Relaxed crystal structures

Sr2Ni3 (R-3m), relaxed in r2SCAN:
{"group": "R-3m", "cell": {"a": 4.075, "c": 26.138}, "sites": [["Ni", "3a", 0, 0, 0], ["Ni", "6c", 0, 0, 0.3461], ["Sr", "6c", 0, 0, 0.2411]]}

La2Ni3 (R-3m), relaxed in r2SCAN:
{"group": "R-3m", "cell": {"a": 4.108, "c": 23.316}, "sites": [["Ni", "3a", 0, 0, 0], ["Ni", "6c", 0, 0, 0.3512], ["La", "6c", 0, 0, 0.2395]]}

Ca2NiRu2 (R-3m), relaxed in PBEsol:
{"group": "R-3m", "cell": {"a": 4.184, "c": 24.826}, "sites": [["Ni", "3a", 0, 0, 0], ["Ru", "6c", 0, 0, 0.3466], ["Ca", "6c", 0, 0, 0.2367]]}

Ca2Ni3 (R-3m), relaxed in r2SCAN:
{"group": "R-3m", "cell": {"a": 3.997, "c": 24.199}, "sites": [["Ni", "3a", 0, 0, 0], ["Ni", "6c", 0, 0, 0.3489], ["Ca", "6c", 0, 0, 0.2398]]}

Li3Ni2 (R-3m), relaxed in PBEsol:
{"group": "R-3m", "cell": {"a": 4.002, "c": 13.115}, "sites": [["Li", "3a", 0, 0, 0], ["Li", "6c", 0, 0, 0.4065], ["Ni", "6c", 0, 0, 0.1823]]}

Li3Ni2 (R-3m), relaxed in r2SCAN:
{"group": "R-3m", "cell": {"a": 4.016, "c": 13.292}, "sites": [["Li", "3a", 0, 0, 0], ["Li", "6c", 0, 0, 0.4075], ["Ni", "6c", 0, 0, 0.181]]}

Li2MgNi2 (R-3m), relaxed in PBEsol:
{"group": "R-3m", "cell": {"a": 4.103, "c": 13.037}, "sites": [["Mg", "3a", 0, 0, 0], ["Li", "6c", 0, 0, 0.4127], ["Ni", "6c", 0, 0, 0.194]]}

LiCa2Ni2 (R-3m), relaxed in r2SCAN:
{"group": "R-3m", "cell": {"a": 3.931, "c": 28.212}, "sites": [["Li", "3a", 0, 0, 0], ["Ca", "6c", 0, 0, 0.4336], ["Ni", "6c", 0, 0, 0.1663]]}

La2Ni2S (R-3m), relaxed in PBEsol:
{"group": "R-3m", "cell": {"a": 4.007, "c": 22.908}, "sites": [["S", "3a", 0, 0, 0], ["La", "6c", 0, 0, 0.4139], ["Ni", "6c", 0, 0, 0.1673]]}

La2Ni2S (R-3m), relaxed in r2SCAN:
{"group": "R-3m", "cell": {"a": 4.046, "c": 23.419}, "sites": [["S", "3a", 0, 0, 0], ["La", "6c", 0, 0, 0.4142], ["Ni", "6c", 0, 0, 0.1684]]}

Y2Ni2S (R-3m), relaxed in PBEsol:
{"group": "R-3m", "cell": {"a": 3.854, "c": 21.699}, "sites": [["S", "3a", 0, 0, 0], ["Y", "6c", 0, 0, 0.4129], ["Ni", "6c", 0, 0, 0.1694]]}

Nd2Ni2S (R-3m), relaxed in r2SCAN:
{"group": "R-3m", "cell": {"a": 3.978, "c": 22.952}, "sites": [["S", "3a", 0, 0, 0], ["Nd", "6c", 0, 0, 0.4139], ["Ni", "6c", 0, 0, 0.1686]]}

La2Ni2Se (R-3m), relaxed in r2SCAN:
{"group": "R-3m", "cell": {"a": 4.103, "c": 23.874}, "sites": [["Se", "3a", 0, 0, 0], ["La", "6c", 0, 0, 0.4181], ["Ni", "6c", 0, 0, 0.169]]}

La2Ni2Se (P63/mmc), relaxed in r2SCAN:
{"group": "P6_3/mmc", "cell": {"a": 4.093, "c": 15.982}, "sites": [["Se", "2a", 0, 0, 0], ["La", "4f", "1/3", "2/3", 0.1265], ["Ni", "2b", 0, 0, 0.25], ["Ni", "2d", "1/3", "2/3", 0.75]]}

La2Ni2Se (Cmmm), relaxed in r2SCAN:
{"group": "Cmmm", "cell": {"a": 4.053, "b": 14.032, "c": 3.842}, "sites": [["Se", "2a", 0, 0, 0], ["Ni", "4i", 0, 0.2062, 0], ["La", "4j", 0, 0.3691, 0.5]]}
